Relaxed structures from a DFT study of CH4 adsorbed on Si(100)-(2×1), with one OH and one H on each dimer, and every OH on the same side of the row

They can include metastable forms and reference structures, such as a clean host or a free molecule. Learned potentials proposed many of the starting structures, and made any amorphous part.

A slab (CH28O4Si56), relaxed in r2SCAN+rVV10 with the first 32 atoms held:
89
Lattice="10.8715 0 0 0 10.8715 0 0 0 28" pbc="T T F"
H 0.806 0.806 5.006
H 6.239 0.804 5
H 1.912 1.912 5.006
H 7.35 1.914 5
H 3.524 3.524 5.006
H 8.957 3.522 5
H 4.63 4.63 5.006
H 10.068 4.632 5
H 0.804 6.239 5
H 6.242 6.242 5.006
H 7.348 7.348 5.006
H 1.914 7.35 5
H 3.522 8.957 5
H 8.959 8.959 5.006
H 4.632 10.068 5
H 10.066 10.066 5.006
Si 0 0 5.928
Si 5.436 0 5.928
Si 2.718 2.718 5.928
Si 8.154 2.718 5.928
Si 0 5.436 5.928
Si 5.436 5.436 5.928
Si 2.718 8.154 5.928
Si 8.154 8.154 5.928
Si 4.077 1.359 7.287
Si 9.513 1.359 7.287
Si 1.359 4.077 7.287
Si 6.795 4.077 7.287
Si 4.077 6.795 7.287
Si 9.513 6.795 7.287
Si 1.359 9.513 7.287
Si 6.795 9.513 7.287
Si 8.132 0.024 8.644
Si 5.459 2.7 8.644
Si 10.848 2.74 8.644
Si 8.172 5.413 8.644
Si 2.696 5.459 8.644
Si 0.026 8.133 8.643
Si 5.412 8.176 8.644
Si 2.738 10.847 8.643
Si 1.355 1.353 9.92
Si 4.079 4.082 9.924
Si 6.787 6.79 9.924
Si 9.517 9.515 9.92
Si 6.797 1.363 10.078
Si 9.511 4.077 10.078
Si 1.364 6.798 10.081
Si 4.074 9.51 10.081
Si 2.733 2.698 11.227
Si 8.172 8.135 11.226
Si 5.435 5.434 11.261
Si 0.004 10.864 11.252
Si 8.158 2.716 11.481
Si 0.006 5.433 11.468
Si 2.724 8.149 11.49
Si 5.439 10.87 11.467
Si 9.581 1.286 12.738
Si 4.016 1.421 12.727
Si 1.436 3.99 12.691
Si 6.731 4.143 12.735
Si 9.452 6.856 12.725
Si 6.871 9.428 12.687
Si 1.295 9.579 12.738
Si 4.145 6.723 12.762
Si 2.219 0.508 13.941
Si 0.506 2.221 13.944
Si 4.936 3.215 13.942
Si 3.2 4.905 13.949
Si 7.66 5.937 13.941
Si 10.364 8.656 13.936
Si 8.637 10.351 13.933
Si 5.957 7.66 13.95
H 2.589 0.154 15.344
H 5.297 2.843 15.344
H 8.031 5.577 15.343
H 10.705 8.291 15.344
O 0.018 2.649 15.477
O 2.612 5.21 15.476
O 5.515 8.113 15.488
O 8.061 10.694 15.461
H 0.566 3.309 15.913
H 2.557 8.229 15.886
H 6.061 8.8 15.886
H 8.598 0.415 15.997
H 3.012 5.931 15.973
C 2.477 8.105 16.965
H 1.64 7.45 17.202
H 3.409 7.694 17.351
H 2.309 9.081 17.418

A slab (CH28O4Si56), relaxed in r2SCAN+rVV10 with the first 32 atoms held:
89
Lattice="10.8715 0 0 0 10.8715 0 0 0 28" pbc="T T F"
H 0.806 0.806 5.006
H 6.239 0.804 5
H 1.912 1.912 5.006
H 7.35 1.914 5
H 3.524 3.524 5.006
H 8.957 3.522 5
H 4.63 4.63 5.006
H 10.068 4.632 5
H 0.804 6.239 5
H 6.242 6.242 5.006
H 7.348 7.348 5.006
H 1.914 7.35 5
H 3.522 8.957 5
H 8.959 8.959 5.006
H 4.632 10.068 5
H 10.066 10.066 5.006
Si 0 0 5.928
Si 5.436 0 5.928
Si 2.718 2.718 5.928
Si 8.154 2.718 5.928
Si 0 5.436 5.928
Si 5.436 5.436 5.928
Si 2.718 8.154 5.928
Si 8.154 8.154 5.928
Si 4.077 1.359 7.287
Si 9.513 1.359 7.287
Si 1.359 4.077 7.287
Si 6.795 4.077 7.287
Si 4.077 6.795 7.287
Si 9.513 6.795 7.287
Si 1.359 9.513 7.287
Si 6.795 9.513 7.287
Si 8.132 0.024 8.645
Si 5.462 2.698 8.643
Si 10.848 2.739 8.644
Si 8.173 5.41 8.643
Si 2.696 5.46 8.643
Si 0.023 8.138 8.644
Si 5.412 8.176 8.643
Si 2.736 10.848 8.644
Si 1.35 1.352 9.925
Si 4.083 4.081 9.918
Si 6.788 6.789 9.919
Si 9.517 9.521 9.927
Si 6.799 1.363 10.082
Si 9.509 4.071 10.079
Si 1.362 6.801 10.078
Si 4.074 9.512 10.079
Si 2.74 2.696 11.22
Si 8.169 8.133 11.223
Si 10.868 0.003 11.27
Si 5.437 5.432 11.254
Si 8.16 2.711 11.494
Si 0.003 5.433 11.46
Si 2.722 8.154 11.486
Si 5.439 10.87 11.468
Si 4.014 1.421 12.728
Si 1.44 3.992 12.671
Si 6.729 4.144 12.734
Si 4.144 6.723 12.747
Si 9.449 6.851 12.719
Si 6.87 9.425 12.685
Si 1.296 9.583 12.741
Si 9.575 1.287 12.778
Si 2.217 0.512 13.949
Si 4.933 3.219 13.939
Si 3.197 4.909 13.932
Si 7.655 5.94 13.94
Si 5.947 7.659 13.946
Si 10.372 8.64 13.934
Si 0.517 2.244 13.951
Si 8.631 10.325 13.953
H 2.596 0.15 15.349
H 5.288 2.854 15.345
H 8.028 5.579 15.342
H 10.729 8.251 15.333
O 0.092 2.756 15.475
O 2.599 5.234 15.457
O 5.482 8.107 15.479
O 8.023 10.6 15.48
H 0.643 3.463 15.83
H 6.03 8.787 15.885
H 3.139 5.797 16.019
H 8.642 0.074 16.132
H 0.099 10.389 16.686
H 10.24 1.042 17.246
C 10.588 0.056 17.552
H 9.787 10.352 18.016
H 0.523 0.183 18.271

A slab (CH28O4Si56), relaxed in r2SCAN+rVV10 with the first 32 atoms held:
89
Lattice="10.8715 0 0 0 10.8715 0 0 0 28" pbc="T T F"
H 0.806 0.806 5.006
H 6.239 0.804 5
H 1.912 1.912 5.006
H 7.35 1.914 5
H 3.524 3.524 5.006
H 8.957 3.522 5
H 4.63 4.63 5.006
H 10.068 4.632 5
H 0.804 6.239 5
H 6.242 6.242 5.006
H 7.348 7.348 5.006
H 1.914 7.35 5
H 3.522 8.957 5
H 8.959 8.959 5.006
H 4.632 10.068 5
H 10.066 10.066 5.006
Si 0 0 5.928
Si 5.436 0 5.928
Si 2.718 2.718 5.928
Si 8.154 2.718 5.928
Si 0 5.436 5.928
Si 5.436 5.436 5.928
Si 2.718 8.154 5.928
Si 8.154 8.154 5.928
Si 4.077 1.359 7.287
Si 9.513 1.359 7.287
Si 1.359 4.077 7.287
Si 6.795 4.077 7.287
Si 4.077 6.795 7.287
Si 9.513 6.795 7.287
Si 1.359 9.513 7.287
Si 6.795 9.513 7.287
Si 8.132 0.024 8.645
Si 5.462 2.698 8.643
Si 10.848 2.739 8.644
Si 8.174 5.41 8.643
Si 2.696 5.46 8.643
Si 0.023 8.137 8.644
Si 5.412 8.176 8.643
Si 2.735 10.848 8.644
Si 1.35 1.353 9.925
Si 4.082 4.081 9.918
Si 6.789 6.789 9.918
Si 9.517 9.52 9.926
Si 6.8 1.364 10.081
Si 9.509 4.072 10.08
Si 1.362 6.801 10.078
Si 4.074 9.512 10.079
Si 2.739 2.698 11.222
Si 8.17 8.133 11.223
Si 10.868 0.002 11.268
Si 5.438 5.432 11.253
Si 5.439 -0.001 11.467
Si 8.16 2.712 11.493
Si 0.003 5.434 11.463
Si 2.721 8.154 11.486
Si 4.015 1.422 12.727
Si 1.438 3.992 12.677
Si 6.729 4.145 12.734
Si 4.144 6.723 12.745
Si 9.449 6.853 12.721
Si 6.869 9.424 12.683
Si 1.295 9.582 12.74
Si 9.576 1.287 12.775
Si 2.219 0.51 13.947
Si 4.933 3.219 13.939
Si 3.199 4.911 13.933
Si 7.654 5.941 13.941
Si 5.946 7.659 13.945
Si 10.371 8.643 13.937
Si 8.629 10.328 13.949
Si 0.517 2.24 13.953
H 2.6 0.148 15.346
H 5.289 2.854 15.344
H 8.026 5.579 15.342
H 10.727 8.26 15.338
O 0.085 2.738 15.48
O 2.608 5.242 15.459
O 5.478 8.106 15.478
O 8.014 10.609 15.472
H 0.635 3.44 15.845
H 6.022 8.79 15.883
H 3.149 5.814 16.013
H 8.628 0.099 16.12
H 0.073 10.71 16.51
C 10.579 0.029 17.519
H 10.031 0.97 17.539
H 9.949 10.075 17.848
H 0.563 0.114 18.186
